Relaxed structures: Fm-3m NaI(100) on F-43m YPtSb(100)

2 cells of NaI(100) on 2 of YPtSb(100), with [010] along [001]; the film is strained by +2.9% and +2.9% in the plane and −1.0% along its normal. The learned potential PET-MAD placed the film on the substrate, for up to three pairs of terminations. DFT then relaxed up to 6 Å on each side of the interface, with the rest of the substrate held and the rest of the film rigid, and the same atoms of each slab alone.

The interface (12 I, 12 Na, 14 Pt, 14 Sb and 14 Y atoms), relaxed in r2SCAN+rVV10:
66
Lattice="4.6425 4.6425 0 -4.6425 4.6425 0 0 0 53.76" pbc="T T F"
Pt 0.003 2.327 6.971
Y 0.005 4.763 8.113
Sb -2.248 6.967 8.058
Sb 2.256 6.968 8.053
Y 0.004 9.173 8.112
Pt -2.323 4.646 9.735
Pt 2.321 4.645 9.736
Y -2.32 2.324 11.379
Y 2.325 2.325 11.38
Sb -4.639 4.644 11.376
Sb 0.003 4.645 11.376
Pt 0 2.321 13.003
Pt 0 6.964 13.003
Y 0 0 14.644
Sb -2.321 2.321 14.644
Sb 2.321 2.321 14.644
Y 0 4.643 14.644
Pt -2.321 4.643 16.286
Pt 2.321 4.643 16.286
Sb 0 0 17.927
Y -2.321 2.321 17.927
Y 2.321 2.321 17.927
Sb 0 4.643 17.927
Pt 0 2.321 19.568
Pt 0 6.964 19.568
Y 0 0 21.21
Sb -2.321 2.321 21.21
Sb 2.321 2.321 21.21
Y 0 4.643 21.21
Pt -2.321 4.643 22.851
Pt 2.321 4.643 22.851
Y -2.322 2.331 24.482
Sb 0.007 4.642 24.491
Sb 4.634 4.642 24.491
Y -2.322 6.954 24.482
Pt -0.001 2.32 26.104
Pt -0.001 6.963 26.104
Sb 2.32 2.358 27.746
Sb 2.32 6.925 27.746
Y 0.135 4.642 27.776
Y 4.505 4.642 27.776
Pt -2.322 4.641 28.982
Na 2.317 2.348 30.97
Na 2.314 6.932 30.97
I 0.059 4.638 31.051
I 4.575 4.639 31.05
Na -0.002 4.636 34.209
Na 4.629 4.635 34.209
I -2.33 6.945 34.17
I 2.313 6.968 34.17
Na 2.312 2.314 37.35
I -0.01 4.635 37.35
I 4.633 4.635 37.35
Na 2.312 6.956 37.35
I 2.312 2.314 40.508
Na -0.01 4.635 40.508
Na 4.633 4.635 40.508
I 2.312 6.956 40.508
I -0.009 4.636 43.634
I 4.634 4.636 43.634
Na -2.316 2.32 43.694
Na -2.316 6.963 43.694
Na -0.003 4.635 46.71
Na -0.003 9.277 46.71
I -2.326 6.954 46.867
I 2.316 6.954 46.867

The strained slab of Fm-3m NaI(100) alone (12 I and 12 Na atoms), relaxed in r2SCAN+rVV10:
24
Lattice="4.6425 4.6425 0 -4.6425 4.6425 0 0 0 30.24" pbc="T T F"
I -0.017 4.629 7.182
I 4.625 4.629 7.182
Na 2.305 2.306 7.338
Na 2.305 6.949 7.338
I 2.301 2.311 10.416
Na -0.019 4.63 10.356
Na 4.624 4.63 10.356
I 2.301 6.954 10.416
Na 2.3 2.31 13.541
I -0.021 4.631 13.541
I 4.621 4.631 13.541
Na 2.3 6.952 13.541
I 2.3 2.31 16.699
Na -0.021 4.631 16.699
Na 4.621 4.631 16.699
I 2.3 6.952 16.699
I -0.02 4.632 19.825
I 4.622 4.632 19.825
Na 2.315 2.316 19.886
Na 2.315 6.959 19.886
Na -0.014 4.631 22.902
Na 4.628 4.631 22.902
I 2.305 2.308 23.058
I 2.305 6.95 23.058
